Relaxed structures: P21212 Pd7Se4(100) on Fm-3m Cu(110)

2 cells of Pd7Se4(100) on 12 of Cu(110), with [010] along [1-10]; the film is strained by +0.7% and −2.0% in the plane and +0.7% along its normal. The learned potential PET-MAD placed the film on the substrate, for up to three pairs of terminations. DFT then relaxed up to 6 Å on each side of the interface, with the rest of the substrate held and the rest of the film rigid, and the same atoms of each slab alone.

The interface (120 Cu, 56 Pd and 32 Se atoms), relaxed in r2SCAN+rVV10:
208
Lattice="10.0957 0 0 0 10.7081 0 0 0 40.32" pbc="T T F"
Cu 1.266 1.783 7.399
Cu 3.789 1.783 7.399
Cu 6.313 1.783 7.399
Cu 8.837 1.783 7.399
Cu 1.266 5.352 7.399
Cu 3.789 5.352 7.399
Cu 6.313 5.352 7.399
Cu 8.837 5.352 7.399
Cu 1.266 8.921 7.399
Cu 3.789 8.921 7.399
Cu 6.313 8.921 7.399
Cu 8.837 8.921 7.399
Cu 0.004 3.568 8.534
Cu 2.528 3.568 8.534
Cu 5.052 3.568 8.534
Cu 7.576 3.568 8.534
Cu 0.004 7.137 8.534
Cu 2.528 7.137 8.534
Cu 5.052 7.137 8.534
Cu 7.576 7.137 8.534
Cu 0.004 10.706 8.534
Cu 2.528 10.706 8.534
Cu 5.052 10.706 8.534
Cu 7.576 10.706 8.534
Cu 1.267 1.785 9.832
Cu 3.791 1.785 9.832
Cu 6.315 1.785 9.832
Cu 8.838 1.785 9.832
Cu 1.267 5.354 9.832
Cu 3.791 5.354 9.832
Cu 6.315 5.354 9.832
Cu 8.838 5.354 9.832
Cu 1.267 8.924 9.832
Cu 3.791 8.924 9.832
Cu 6.315 8.924 9.832
Cu 8.838 8.924 9.832
Cu 0.001 0 11.067
Cu 2.525 0 11.067
Cu 5.049 0 11.067
Cu 7.573 0 11.067
Cu 0.001 3.569 11.067
Cu 2.525 3.569 11.067
Cu 5.049 3.569 11.067
Cu 7.573 3.569 11.067
Cu 0.001 7.139 11.067
Cu 2.525 7.139 11.067
Cu 5.049 7.139 11.067
Cu 7.573 7.139 11.067
Cu 1.262 1.785 12.305
Cu 3.786 1.785 12.305
Cu 6.31 1.785 12.305
Cu 8.834 1.785 12.305
Cu 1.262 5.354 12.305
Cu 3.786 5.354 12.305
Cu 6.31 5.354 12.305
Cu 8.834 5.354 12.305
Cu 1.262 8.924 12.305
Cu 3.786 8.924 12.305
Cu 6.31 8.924 12.305
Cu 8.834 8.924 12.305
Cu 2.521 3.576 13.55
Cu 5.041 3.573 13.591
Cu 7.567 3.573 13.576
Cu 10.095 3.577 13.563
Cu 2.53 7.144 13.571
Cu 5.046 7.139 13.59
Cu 7.56 7.142 13.574
Cu 10.087 7.144 13.563
Cu 2.518 10.692 13.562
Cu 5.047 10.704 13.573
Cu 7.567 10.707 13.567
Cu 10.085 10.697 13.566
Cu 1.25 1.777 14.788
Cu 3.771 1.768 14.794
Cu 6.298 1.785 14.824
Cu 8.833 1.803 14.816
Cu 1.258 5.384 14.799
Cu 3.79 5.364 14.842
Cu 6.293 5.351 14.844
Cu 8.816 5.367 14.796
Cu 1.252 8.896 14.816
Cu 3.787 8.924 14.847
Cu 6.296 8.93 14.829
Cu 8.82 8.905 14.84
Cu 7.589 0.006 16.048
Cu 2.515 3.588 16.004
Cu 10.067 10.686 16.048
Cu 5.036 0.005 16.113
Cu 5.014 3.54 16.134
Cu 7.55 3.579 16.088
Cu 10.09 3.613 16.055
Cu 2.551 7.142 16.102
Cu 5.033 7.145 16.125
Cu 7.538 7.138 16.092
Cu 10.063 7.131 16.099
Cu 2.485 10.671 16.058
Cu 1.22 1.78 17.247
Cu 3.717 1.719 17.262
Cu 6.337 1.785 17.344
Cu 8.84 1.867 17.339
Cu 1.272 5.398 17.292
Cu 8.761 5.354 17.305
Cu 1.236 8.87 17.316
Cu 6.295 8.964 17.319
Cu 3.818 5.337 17.432
Cu 6.237 5.309 17.382
Cu 8.81 8.857 17.446
Cu 3.78 8.967 17.418
Cu 2.505 3.502 18.389
Cu 10.057 0.013 18.468
Cu 7.65 0.07 18.451
Cu 10.056 3.731 18.526
Cu 2.514 0.003 18.569
Cu 7.481 3.648 18.644
Cu 7.495 7.027 18.568
Cu 9.976 7.005 18.642
Cu 2.513 7.141 18.635
Cu 5.024 7.209 18.619
Cu 5.029 0.2 18.725
Cu 4.943 3.204 18.691
Pd 1.149 1.839 19.819
Pd 6.509 9.1 19.806
Pd 1.072 8.911 19.862
Pd 5.712 5.141 19.956
Se 1.68 5.246 20.017
Pd 3.801 8.992 20.094
Pd 6.941 1.681 20.261
Se 9.066 2.926 20.55
Pd 8.82 10.139 20.721
Pd 3.249 3.447 20.778
Se 4.623 1.471 21.008
Pd 7.388 6.969 21.081
Pd 9.559 5.254 21.266
Se 4.658 6.962 21.318
Se 1.639 0.049 21.37
Se 9.666 7.783 21.464
Pd 2.026 6.973 21.773
Pd 5.829 3.368 22.146
Pd 9.992 1.488 22.284
Pd 5.833 8.818 22.374
Se 7.302 0 22.567
Pd 3.741 10.52 22.638
Se 7.372 5.147 22.718
Pd 3.81 5.162 22.77
Se 2.406 3.263 23.466
Pd 8.798 8.938 23.519
Pd 8.887 3.532 23.622
Se 2.515 8.556 23.613
Pd 0.986 5.19 23.883
Pd 1.031 10.4 23.981
Pd 6.912 1.757 24.232
Pd 6.919 7.017 24.282
Se 4.655 0.751 24.841
Pd 4.572 3.401 24.848
Se 9.703 6.999 24.825
Se 9.772 1.594 24.86
Se 4.655 6.07 24.887
Pd 4.627 8.761 24.882
Pd 2.38 1.664 25.45
Pd 2.38 7.018 25.45
Pd 8.363 5.174 25.746
Pd 8.363 10.528 25.746
Se 6.832 3.353 26.089
Se 6.832 8.707 26.089
Pd 0.451 3.53 26.177
Pd 0.451 8.884 26.177
Pd 5.446 5.141 27.04
Pd 5.446 10.495 27.04
Se 1.804 5.343 27.142
Se 1.804 10.697 27.142
Pd 3.28 3.466 27.471
Pd 3.28 8.82 27.471
Pd 7.364 1.633 27.77
Pd 7.364 6.987 27.77
Se 4.699 1.728 28.318
Se 9.644 2.565 28.341
Pd 9.635 5.253 28.345
Se 4.699 7.082 28.318
Se 9.644 7.919 28.341
Pd 9.635 10.607 28.345
Pd 1.805 1.664 28.955
Pd 1.805 7.019 28.955
Pd 5.98 3.546 29.248
Pd 5.98 8.9 29.248
Pd 3.808 5.27 29.639
Pd 3.808 10.624 29.639
Se 7.503 5.346 29.675
Se 7.503 10.7 29.675
Pd 8.838 3.367 30.546
Se 2.336 3.502 30.504
Pd 8.838 8.721 30.546
Se 2.336 8.856 30.504
Pd 0.725 5.193 30.936
Pd 0.725 10.547 30.936
Pd 6.782 1.789 31.284
Pd 6.782 7.143 31.284
Pd 4.552 3.573 31.754
Pd 4.552 8.927 31.754
Se 4.543 0.75 31.884
Se 4.543 6.104 31.884
Pd 2.3 1.657 32.062
Se 9.864 1.743 32.123
Pd 2.3 7.011 32.062
Se 9.864 7.097 32.123
Pd 8.291 5.209 32.404
Pd 8.291 10.563 32.404
Se 6.679 3.518 32.967
Se 6.679 8.873 32.967

The strained slab of P21212 Pd7Se4(100) alone (56 Pd and 32 Se atoms), relaxed in r2SCAN+rVV10:
88
Lattice="10.0957 0 0 0 10.7081 0 0 0 26.88" pbc="T T F"
Se 9.24 2.854 6.827
Se 2.633 0.809 6.947
Se 9.922 8.755 7.259
Pd 0.176 0.485 7.433
Pd 1.491 2.915 7.393
Se 4.483 8.256 7.441
Se 5.711 2.289 7.515
Se 1.946 5.431 7.645
Pd 7.727 9.917 7.616
Pd 4.981 10.689 7.769
Pd 2.292 9.437 8.209
Pd 3.814 3.842 8.315
Pd 9.761 4.738 8.437
Pd 8.182 7.314 8.369
Pd 5.414 6.209 8.489
Pd 8.047 1.772 8.59
Pd 0.71 7.285 9.125
Pd 3.194 1.181 9.421
Pd 5.943 8.695 9.406
Se 7.483 5.34 9.515
Pd 0.502 2.083 9.704
Pd 5.979 3.424 9.671
Pd 3.105 6.029 9.848
Se 7.369 10.544 9.973
Se 2.556 3.323 10.626
Se 2.544 8.524 10.554
Pd 8.922 8.824 10.647
Pd 8.504 3.466 10.787
Pd 0.834 5.054 11.016
Pd 1.054 10.376 10.963
Pd 6.954 7.011 11.317
Pd 6.631 1.546 11.525
Se 4.401 0.543 11.735
Se 4.63 6.085 11.888
Se 9.739 6.954 11.938
Pd 4.598 8.742 11.925
Se 9.744 1.61 11.958
Pd 4.559 3.488 12.021
Pd 2.34 1.675 12.534
Pd 2.34 7.029 12.534
Pd 8.322 5.185 12.831
Pd 8.322 10.539 12.831
Se 6.792 3.364 13.174
Se 6.792 8.718 13.174
Pd 0.41 3.541 13.261
Pd 0.41 8.895 13.261
Pd 5.405 5.152 14.124
Pd 5.405 10.506 14.124
Se 1.764 0 14.227
Se 1.764 5.354 14.227
Pd 3.24 3.477 14.555
Pd 3.24 8.831 14.555
Pd 7.324 1.644 14.854
Pd 7.324 6.998 14.854
Se 4.658 1.739 15.403
Se 9.603 2.576 15.425
Pd 9.594 5.264 15.43
Se 4.658 7.093 15.403
Se 9.603 7.93 15.425
Pd 9.594 10.618 15.43
Pd 1.764 1.675 16.04
Pd 1.764 7.029 16.04
Pd 5.94 3.557 16.332
Pd 5.94 8.911 16.332
Pd 3.767 5.28 16.723
Pd 3.767 10.635 16.723
Se 7.462 0.003 16.759
Se 7.462 5.357 16.759
Pd 8.797 3.378 17.631
Se 2.295 3.513 17.589
Pd 8.797 8.732 17.631
Se 2.295 8.867 17.589
Pd 0.684 5.204 18.021
Pd 0.684 10.558 18.021
Pd 6.741 1.8 18.369
Pd 6.741 7.154 18.369
Pd 4.511 3.584 18.838
Pd 4.511 8.938 18.838
Se 4.502 0.761 18.969
Se 4.502 6.115 18.969
Pd 2.259 1.668 19.147
Pd 2.259 7.022 19.147
Se 9.823 1.754 19.208
Se 9.823 7.108 19.208
Pd 8.251 5.22 19.488
Pd 8.251 10.574 19.488
Se 6.638 3.529 20.051
Se 6.638 8.883 20.051

The interface (120 Cu, 56 Pd and 32 Se atoms), relaxed in r2SCAN+rVV10:
208
Lattice="10.0957 0 0 0 10.7081 0 0 0 40.32" pbc="T T F"
Cu 1.266 1.783 7.451
Cu 3.789 1.783 7.451
Cu 6.313 1.783 7.451
Cu 8.837 1.783 7.451
Cu 1.266 5.352 7.451
Cu 3.789 5.352 7.451
Cu 6.313 5.352 7.451
Cu 8.837 5.352 7.451
Cu 1.266 8.921 7.451
Cu 3.789 8.921 7.451
Cu 6.313 8.921 7.451
Cu 8.837 8.921 7.451
Cu 0.004 3.568 8.586
Cu 2.528 3.568 8.586
Cu 5.052 3.568 8.586
Cu 7.576 3.568 8.586
Cu 0.004 7.137 8.586
Cu 2.528 7.137 8.586
Cu 5.052 7.137 8.586
Cu 7.576 7.137 8.586
Cu 0.004 10.706 8.586
Cu 2.528 10.706 8.586
Cu 5.052 10.706 8.586
Cu 7.576 10.706 8.586
Cu 1.267 1.785 9.884
Cu 3.791 1.785 9.884
Cu 6.315 1.785 9.884
Cu 8.838 1.785 9.884
Cu 1.267 5.354 9.884
Cu 3.791 5.354 9.884
Cu 6.315 5.354 9.884
Cu 8.838 5.354 9.884
Cu 1.267 8.924 9.884
Cu 3.791 8.924 9.884
Cu 6.315 8.924 9.884
Cu 8.838 8.924 9.884
Cu 0.001 0 11.119
Cu 2.525 0 11.119
Cu 5.049 0 11.119
Cu 7.573 0 11.119
Cu 0.001 3.569 11.119
Cu 2.525 3.569 11.119
Cu 5.049 3.569 11.119
Cu 7.573 3.569 11.119
Cu 0.001 7.139 11.119
Cu 2.525 7.139 11.119
Cu 5.049 7.139 11.119
Cu 7.573 7.139 11.119
Cu 1.262 1.785 12.357
Cu 3.786 1.785 12.357
Cu 6.31 1.785 12.357
Cu 8.834 1.785 12.357
Cu 1.262 5.354 12.357
Cu 3.786 5.354 12.357
Cu 6.31 5.354 12.357
Cu 8.834 5.354 12.357
Cu 1.262 8.924 12.357
Cu 3.786 8.924 12.357
Cu 6.31 8.924 12.357
Cu 8.834 8.924 12.357
Cu 0.011 0.026 13.616
Cu 2.526 0.022 13.64
Cu 5.039 0.008 13.608
Cu 7.578 0.014 13.615
Cu 0.008 3.566 13.641
Cu 5.038 3.575 13.612
Cu 7.575 3.574 13.616
Cu 0.009 7.12 13.615
Cu 2.521 7.116 13.64
Cu 5.042 7.128 13.63
Cu 7.577 7.124 13.599
Cu 2.524 3.574 13.653
Cu 6.311 1.808 14.838
Cu 1.27 8.923 14.826
Cu 6.309 8.924 14.834
Cu 8.848 8.929 14.807
Cu 1.274 1.817 14.922
Cu 3.778 1.819 14.911
Cu 8.84 1.808 14.889
Cu 1.268 5.327 14.921
Cu 3.775 5.347 14.903
Cu 6.309 5.344 14.853
Cu 8.85 5.332 14.877
Cu 3.774 8.908 14.874
Cu 0.012 0.022 16.095
Cu 5.032 0.012 16.061
Cu 7.573 0.015 16.103
Cu 5.043 3.595 16.116
Cu 7.587 3.586 16.142
Cu 0.007 7.114 16.103
Cu 5.05 7.119 16.145
Cu 7.574 7.134 16.052
Cu 2.537 0.02 16.164
Cu 0.011 3.573 16.216
Cu 2.529 7.105 16.189
Cu 2.531 3.593 16.281
Cu 8.803 8.939 17.249
Cu 6.322 1.777 17.291
Cu 1.278 8.909 17.265
Cu 6.28 8.94 17.301
Cu 8.841 1.76 17.442
Cu 6.326 5.396 17.379
Cu 8.839 5.389 17.421
Cu 3.808 8.881 17.381
Cu 1.275 1.773 17.499
Cu 3.77 1.788 17.493
Cu 1.304 5.394 17.537
Cu 3.794 5.415 17.513
Cu 5.087 3.629 18.524
Cu 7.551 7.257 18.466
Cu 0.004 7.38 18.537
Cu 10.056 10.537 18.538
Cu 5.02 10.686 18.475
Cu 7.621 3.579 18.613
Cu 7.566 10.592 18.636
Cu 0.045 3.571 18.694
Cu 5.071 7.215 18.714
Cu 2.483 10.433 18.672
Cu 2.623 3.558 18.826
Cu 2.567 7.292 18.772
Pd 6.223 1.728 19.79
Pd 6.501 5.538 19.97
Pd 8.979 1.7 20.085
Se 0.161 5.584 20.087
Pd 3.587 1.323 20.215
Pd 4.524 9.158 20.394
Se 0.983 0.429 20.526
Pd 8.654 7.42 20.651
Se 7.189 9.391 20.768
Pd 4.611 3.792 20.964
Pd 2.435 5.656 21.083
Se 2.375 8.143 21.052
Se 2.229 3.2 21.236
Se 7.441 3.572 21.217
Pd 9.941 3.808 21.798
Pd 0.215 9.267 21.824
Pd 6.063 7.494 21.914
Pd 8.231 0.284 22.332
Se 4.486 0.089 22.413
Pd 6.054 1.893 22.394
Se 4.648 5.661 22.496
Pd 8.064 5.645 22.583
Pd 3.175 1.95 23.296
Pd 3.143 7.333 23.369
Se 9.554 7.498 23.396
Se 9.553 2.062 23.471
Pd 0.956 5.62 23.735
Pd 1.011 0.283 23.816
Pd 5.092 3.832 24.132
Pd 5.102 9.11 24.072
Se 7.368 10.094 24.615
Pd 7.418 2.036 24.749
Se 2.299 3.815 24.673
Se 7.367 4.708 24.724
Pd 7.38 7.444 24.662
Se 2.287 9.17 24.708
Pd 9.632 3.793 25.268
Pd 9.632 9.147 25.268
Pd 3.642 0.281 25.561
Pd 3.642 5.636 25.561
Se 5.168 2.107 25.901
Se 5.168 7.461 25.901
Pd 1.459 1.923 25.993
Pd 1.459 7.277 25.993
Pd 6.554 0.321 26.853
Pd 6.554 5.675 26.853
Se 0.1 0.119 26.962
Se 0.1 5.473 26.962
Pd 8.716 1.993 27.286
Pd 8.716 7.347 27.286
Pd 4.641 3.825 27.585
Pd 4.641 9.179 27.585
Pd 2.371 0.193 28.147
Se 7.307 3.742 28.148
Pd 2.371 5.547 28.147
Se 7.307 9.097 28.148
Se 2.378 2.866 28.171
Se 2.378 8.22 28.171
Pd 0.096 3.777 28.749
Pd 0.096 9.131 28.749
Pd 6.021 1.932 29.091
Pd 6.021 7.286 29.091
Se 4.515 0.108 29.47
Pd 8.207 0.216 29.464
Se 4.515 5.463 29.47
Pd 8.207 5.57 29.464
Se 9.629 2.02 30.36
Pd 3.198 2.05 30.37
Pd 3.198 7.404 30.37
Se 9.629 7.374 30.36
Pd 1.081 0.217 30.625
Pd 1.081 5.571 30.625
Pd 5.177 3.75 31.172
Pd 5.177 9.104 31.172
Pd 7.425 1.932 31.602
Pd 7.425 7.286 31.602
Se 7.458 4.759 31.703
Se 7.458 10.113 31.703
Se 2.245 3.848 31.902
Se 2.245 9.202 31.902
Pd 9.685 3.804 32.016
Pd 9.685 9.158 32.016
Pd 3.776 0.365 32.412
Pd 3.776 5.719 32.412
Pd 1.465 1.756 32.774
Pd 1.465 7.11 32.774
Se 5.365 2.084 32.914
Se 5.365 7.438 32.914

The strained slab of P21212 Pd7Se4(100) alone (56 Pd and 32 Se atoms), relaxed in r2SCAN+rVV10:
88
Lattice="10.0957 0 0 0 10.7081 0 0 0 26.88" pbc="T T F"
Se 6.286 2.538 6.75
Se 10.039 5.226 7.246
Se 0.265 0.148 7.361
Pd 6.245 0.258 7.592
Pd 8.608 1.733 7.713
Pd 8.634 7.044 7.843
Pd 7.527 4.304 7.882
Pd 4.634 3.835 8.015
Se 2.228 7.97 8.424
Pd 4.379 9.068 8.418
Se 7.367 9.033 8.487
Pd 2.304 0.379 8.647
Se 2.362 2.888 8.555
Pd 2.103 5.487 8.581
Pd 10.006 3.647 9.04
Pd 0.046 9.107 9.022
Pd 6.113 7.231 9.424
Pd 6.295 2.27 9.509
Se 4.712 0.366 9.749
Se 4.525 5.487 9.753
Pd 8.248 0.23 9.873
Pd 8.289 5.616 10.021
Pd 3.168 2.025 10.746
Pd 3.146 7.287 10.658
Se 9.584 2.079 10.841
Se 9.616 7.508 10.845
Pd 0.999 0.225 11.142
Pd 0.956 5.604 11.135
Pd 5.1 9.185 11.383
Pd 5.093 3.816 11.46
Se 7.37 4.698 12.049
Pd 7.402 7.441 12.043
Se 2.363 9.158 12.021
Se 7.362 10.076 12.027
Pd 7.422 2.052 12.068
Se 2.291 3.841 12.089
Pd 9.64 3.808 12.632
Pd 9.64 9.162 12.632
Pd 3.65 0.296 12.925
Pd 3.65 5.65 12.925
Se 5.176 2.122 13.265
Se 5.176 7.476 13.265
Pd 1.467 1.938 13.357
Pd 1.467 7.292 13.357
Pd 6.562 0.336 14.217
Pd 6.562 5.69 14.217
Se 0.108 0.134 14.326
Se 0.108 5.488 14.326
Pd 8.724 2.008 14.65
Pd 8.724 7.362 14.65
Pd 4.649 3.84 14.949
Pd 4.649 9.194 14.949
Pd 2.379 0.208 15.511
Se 2.386 2.881 15.535
Se 7.315 3.757 15.512
Pd 2.379 5.562 15.511
Se 2.386 8.235 15.535
Se 7.315 9.111 15.512
Pd 0.104 3.792 16.113
Pd 0.104 9.146 16.113
Pd 6.029 1.946 16.456
Pd 6.029 7.301 16.456
Se 4.523 0.123 16.835
Pd 8.215 0.231 16.828
Se 4.523 5.477 16.835
Pd 8.215 5.585 16.828
Se 9.637 2.035 17.725
Pd 3.206 2.065 17.734
Pd 3.206 7.419 17.734
Se 9.637 7.389 17.725
Pd 1.089 0.232 17.989
Pd 1.089 5.586 17.989
Pd 5.185 3.765 18.537
Pd 5.185 9.119 18.537
Pd 7.433 1.947 18.966
Pd 7.433 7.301 18.966
Se 7.465 4.774 19.068
Se 7.465 10.128 19.068
Se 2.253 3.863 19.266
Se 2.253 9.217 19.266
Pd 9.693 3.818 19.38
Pd 9.693 9.172 19.38
Pd 3.783 0.38 19.776
Pd 3.783 5.734 19.776
Pd 1.473 1.771 20.139
Pd 1.473 7.125 20.139
Se 5.373 2.099 20.278
Se 5.373 7.453 20.278

The interface (120 Cu, 56 Pd and 32 Se atoms), relaxed in r2SCAN+rVV10:
208
Lattice="10.0957 0 0 0 10.7081 0 0 0 40.32" pbc="T T F"
Cu 1.266 1.783 7.262
Cu 3.789 1.783 7.262
Cu 6.313 1.783 7.262
Cu 8.837 1.783 7.262
Cu 1.266 5.352 7.262
Cu 3.789 5.352 7.262
Cu 6.313 5.352 7.262
Cu 8.837 5.352 7.262
Cu 1.266 8.921 7.262
Cu 3.789 8.921 7.262
Cu 6.313 8.921 7.262
Cu 8.837 8.921 7.262
Cu 0.004 3.568 8.397
Cu 2.528 3.568 8.397
Cu 5.052 3.568 8.397
Cu 7.576 3.568 8.397
Cu 0.004 7.137 8.397
Cu 2.528 7.137 8.397
Cu 5.052 7.137 8.397
Cu 7.576 7.137 8.397
Cu 0.004 10.706 8.397
Cu 2.528 10.706 8.397
Cu 5.052 10.706 8.397
Cu 7.576 10.706 8.397
Cu 1.267 1.785 9.695
Cu 3.791 1.785 9.695
Cu 6.315 1.785 9.695
Cu 8.838 1.785 9.695
Cu 1.267 5.354 9.695
Cu 3.791 5.354 9.695
Cu 6.315 5.354 9.695
Cu 8.838 5.354 9.695
Cu 1.267 8.924 9.695
Cu 3.791 8.924 9.695
Cu 6.315 8.924 9.695
Cu 8.838 8.924 9.695
Cu 0.001 0 10.93
Cu 2.525 0 10.93
Cu 5.049 0 10.93
Cu 7.573 0 10.93
Cu 0.001 3.569 10.93
Cu 2.525 3.569 10.93
Cu 5.049 3.569 10.93
Cu 7.573 3.569 10.93
Cu 0.001 7.139 10.93
Cu 2.525 7.139 10.93
Cu 5.049 7.139 10.93
Cu 7.573 7.139 10.93
Cu 1.262 1.785 12.168
Cu 3.786 1.785 12.168
Cu 6.31 1.785 12.168
Cu 8.834 1.785 12.168
Cu 1.262 5.354 12.168
Cu 3.786 5.354 12.168
Cu 6.31 5.354 12.168
Cu 8.834 5.354 12.168
Cu 1.262 8.924 12.168
Cu 3.786 8.924 12.168
Cu 6.31 8.924 12.168
Cu 8.834 8.924 12.168
Cu 2.513 3.573 13.434
Cu 5.049 3.588 13.431
Cu 7.574 3.59 13.435
Cu 10.094 3.574 13.436
Cu 2.517 7.14 13.429
Cu 5.052 7.132 13.438
Cu 7.571 7.135 13.449
Cu 10.09 7.15 13.448
Cu 5.044 10.701 13.38
Cu 7.573 10.696 13.44
Cu 2.516 0 13.45
Cu 10.088 10.702 13.451
Cu 3.773 1.801 14.644
Cu 6.313 1.801 14.627
Cu 1.248 1.784 14.718
Cu 8.83 1.785 14.671
Cu 1.251 5.369 14.669
Cu 3.784 5.36 14.675
Cu 6.302 5.37 14.734
Cu 8.828 5.378 14.692
Cu 1.255 8.928 14.698
Cu 3.775 8.906 14.663
Cu 6.317 8.9 14.678
Cu 8.827 8.912 14.726
Cu 5.043 10.704 15.778
Cu 2.503 3.583 15.937
Cu 7.567 3.596 15.932
Cu 10.089 3.596 15.935
Cu 2.507 7.142 15.926
Cu 2.506 0.012 15.986
Cu 5.038 3.574 15.958
Cu 5.037 7.142 15.986
Cu 7.562 7.132 16.029
Cu 10.085 7.154 15.997
Cu 7.585 10.699 15.954
Cu 10.094 10.698 15.986
Cu 3.734 1.798 17.118
Cu 6.324 1.783 17.083
Cu 8.877 1.804 17.155
Cu 3.778 5.347 17.166
Cu 1.257 5.376 17.194
Cu 8.795 5.375 17.229
Cu 1.257 8.947 17.245
Cu 3.722 8.944 17.158
Cu 6.346 8.928 17.181
Cu 1.244 1.795 17.277
Cu 6.25 5.335 17.331
Cu 8.852 8.947 17.318
Cu 4.991 0.047 18.088
Cu 7.588 3.409 18.394
Cu 2.471 3.603 18.425
Cu 10.052 3.692 18.378
Cu 2.527 7.111 18.389
Cu 0.029 0.034 18.534
Cu 7.649 0.198 18.463
Cu 5.016 3.259 18.539
Cu 0 7.102 18.5
Cu 5.059 7.305 18.489
Cu 2.563 0.125 18.638
Cu 7.568 7.11 18.571
Pd 3.93 5.345 19.705
Se 6.234 9.45 19.713
Pd 1.346 8.912 19.826
Se 6.432 4.742 19.943
Pd 0.855 2.068 20.041
Pd 4.758 0.733 20.368
Se 8.636 1.31 20.502
Se 3.281 2.613 20.483
Pd 8.817 4.131 20.627
Se 8.961 6.855 20.6
Se 3.396 7.675 20.625
Pd 8.718 9.42 20.588
Pd 6.388 7.576 21.228
Pd 6.466 2.613 21.287
Pd 2.322 0.391 21.582
Pd 2.092 5.918 21.638
Se 0.76 3.958 21.999
Pd 4.296 4.174 22.089
Se 0.716 9.428 22.137
Pd 4.432 9.37 22.118
Se 5.771 0.69 22.849
Pd 9.367 0.483 22.869
Pd 9.473 5.77 22.901
Se 5.737 5.97 22.991
Pd 7.231 9.488 23.24
Pd 7.275 4.168 23.352
Pd 1.257 2.199 23.616
Pd 1.256 7.614 23.675
Pd 3.59 0.527 24.186
Se 8.531 2.307 24.228
Se 3.525 3.167 24.243
Pd 3.543 5.904 24.238
Se 8.528 7.658 24.202
Se 3.54 8.551 24.252
Pd 5.834 2.273 24.754
Pd 5.835 7.625 24.789
Pd 9.899 4.111 25.105
Pd 9.899 9.465 25.105
Se 1.328 0.582 25.445
Se 1.328 5.936 25.445
Pd 7.716 0.398 25.537
Pd 7.716 5.752 25.537
Pd 2.715 4.15 26.397
Pd 2.715 9.504 26.397
Se 6.357 3.948 26.506
Se 6.357 9.302 26.506
Pd 4.877 0.468 26.83
Pd 4.877 5.822 26.83
Pd 0.802 2.3 27.129
Pd 0.802 7.654 27.129
Se 8.611 1.327 27.716
Se 3.535 2.266 27.731
Pd 8.589 4.006 27.721
Se 8.611 6.681 27.716
Se 3.535 7.62 27.731
Pd 8.589 9.36 27.721
Pd 6.33 2.232 28.332
Pd 6.33 7.586 28.332
Pd 2.205 0.45 28.651
Pd 2.205 5.804 28.651
Se 0.694 3.957 28.969
Pd 4.429 4.165 29.015
Se 0.694 9.312 28.969
Pd 4.429 9.519 29.015
Pd 9.462 0.494 29.868
Pd 9.462 5.849 29.868
Se 5.836 0.541 30.079
Se 5.836 5.896 30.079
Pd 7.343 3.98 30.214
Pd 7.343 9.335 30.214
Pd 1.223 2.304 30.755
Pd 1.223 7.658 30.755
Pd 3.545 0.503 31.247
Se 3.526 3.312 31.163
Pd 3.545 5.857 31.247
Se 3.526 8.666 31.163
Se 8.769 2.465 31.412
Se 8.769 7.819 31.412
Pd 5.677 2.415 31.645
Pd 5.677 7.769 31.645
Pd 7.561 0.523 32.091
Pd 9.913 4.515 32.144
Pd 7.561 5.877 32.091
Pd 9.913 9.869 32.144
Se 1.564 0.797 32.766
Se 1.564 6.151 32.766
Pd 2.19 3.694 33.103
Pd 2.19 9.048 33.103

The strained slab of P21212 Pd7Se4(100) alone (56 Pd and 32 Se atoms), relaxed in r2SCAN+rVV10:
88
Lattice="10.0957 0 0 0 10.7081 0 0 0 26.88" pbc="T T F"
Se 6.479 4.128 6.692
Se 6.479 9.482 6.692
Pd 4.853 0.491 7.185
Pd 4.854 5.845 7.184
Pd 0.748 2.299 7.537
Se 3.312 2.401 7.527
Pd 0.748 7.653 7.537
Se 3.312 7.755 7.528
Se 8.598 1.391 7.832
Se 8.598 6.746 7.832
Pd 8.581 4.214 7.933
Pd 8.58 9.568 7.933
Pd 6.327 2.383 8.362
Pd 6.327 7.736 8.362
Pd 2.325 0.499 8.696
Pd 2.325 5.853 8.696
Se 0.753 4.109 9.136
Pd 4.34 4.066 9.072
Pd 4.34 9.419 9.073
Se 0.753 9.463 9.136
Pd 9.356 0.501 10.046
Se 5.718 0.605 10.019
Pd 9.356 5.856 10.046
Se 5.718 5.959 10.02
Pd 7.197 4.104 10.422
Pd 7.197 9.458 10.422
Pd 1.248 2.278 10.708
Pd 1.248 7.632 10.708
Pd 3.558 0.526 11.279
Se 3.531 3.201 11.273
Pd 3.558 5.88 11.279
Se 3.531 8.555 11.273
Se 8.525 2.336 11.37
Se 8.525 7.69 11.37
Pd 5.782 2.239 11.901
Pd 5.782 7.593 11.901
Pd 9.899 4.125 12.193
Pd 9.899 9.479 12.193
Se 1.329 0.597 12.533
Se 1.329 5.95 12.533
Pd 7.716 0.413 12.625
Pd 7.716 5.767 12.625
Pd 2.715 4.165 13.485
Pd 2.715 9.519 13.485
Se 6.357 3.963 13.594
Se 6.357 9.317 13.594
Pd 4.877 0.483 13.918
Pd 4.877 5.837 13.918
Pd 0.802 2.314 14.217
Pd 0.802 7.668 14.217
Se 8.612 1.341 14.804
Se 3.535 2.28 14.819
Pd 8.59 4.021 14.809
Se 8.612 6.696 14.804
Se 3.535 7.634 14.819
Pd 8.59 9.374 14.809
Pd 6.331 2.246 15.42
Pd 6.331 7.6 15.42
Pd 2.206 0.464 15.739
Pd 2.206 5.819 15.739
Se 0.695 3.972 16.057
Pd 4.43 4.18 16.103
Se 0.695 9.326 16.057
Pd 4.43 9.534 16.103
Pd 9.463 0.509 16.956
Pd 9.463 5.863 16.956
Se 5.836 0.556 17.167
Se 5.836 5.91 17.167
Pd 7.343 3.995 17.303
Pd 7.343 9.349 17.303
Pd 1.224 2.319 17.843
Pd 1.224 7.673 17.843
Pd 3.545 0.517 18.335
Se 3.526 3.327 18.251
Pd 3.545 5.872 18.335
Se 3.526 8.681 18.251
Se 8.769 2.48 18.5
Se 8.769 7.834 18.5
Pd 5.678 2.429 18.733
Pd 5.678 7.783 18.733
Pd 7.562 0.537 19.179
Pd 9.913 4.529 19.232
Pd 7.562 5.891 19.179
Pd 9.913 9.883 19.232
Se 1.564 0.812 19.854
Se 1.564 6.166 19.854
Pd 2.19 3.709 20.191
Pd 2.19 9.063 20.191
